Relaxed point defects in In2AlGa3As6 (P1)

Each is one defect in a periodic cell, named by the atoms that it adds and removes. Nearby atoms may have rearranged, and its site needn't be the most stable one. Unless it was free, the lattice is the bulk crystal's, which may come from another functional.

One As vacancy (Al4As23Ga12In8, charge +2, atomic moments summing to 0.4 μB), loosely relaxed in r2SCAN+rVV10:
47
Lattice="4.713 4.2391 -7.7886 2.3447 -10.5625 0.0111 -7.0916 -6.3425 -7.7937" pbc="T T T"
As -1.29 -4.441 -14.944
In -1.239 -8.937 -14.25
As 0.033 -11.112 -13.53
Al -2.391 -5.324 -12.946
Al 2.168 -10.692 -12.53
As -1.176 -7.314 -12.205
Ga -1.249 -12.09 -11.663
Ga 1.16 -6.837 -11.621
As -2.352 -3.611 -11.132
As 2.4 -8.874 -10.966
Ga -2.413 -8.452 -10.416
Ga -0.017 -3.147 -10.436
As -1.129 -10.479 -9.825
As 1.232 -5.167 -9.835
Ga -3.555 -5.011 -9.588
Ga 3.546 -4.705 -9.168
Ga 1.155 -9.981 -9.135
As -0.144 -1.548 -8.604
As -4.678 -12.187 -8.511
As -2.434 -6.854 -8.543
As 4.627 -6.807 -8.54
In 0.023 -6.293 -7.814
In 2.322 -1.081 -7.805
In -2.179 -11.692 -7.74
As 1.069 -8.583 -7.124
As 3.446 -3.327 -7.146
In -3.605 -7.977 -6.487
In 3.502 -7.907 -6.453
In -1.397 -2.52 -6.516
As -0.07 -4.695 -5.755
As -2.281 -10.099 -5.667
As 2.392 0.477 -5.715
Al 2.282 -4.178 -5.164
Al -0.002 -9.452 -5.09
As -3.47 -6.28 -4.473
As 3.503 -6.203 -4.471
As 1.148 -11.496 -4.413
Ga 1.183 -0.572 -3.886
Ga -1.14 -5.766 -3.846
As 0.029 -7.837 -3.232
As 2.353 -2.628 -3.239
Ga 2.367 -7.339 -2.636
Ga -2.295 -2.093 -2.576
As 3.515 -9.437 -2.05
As -1.112 -4.173 -2.005
Ga 1.239 -3.762 -1.352
In 0.026 -0.057 -0.019
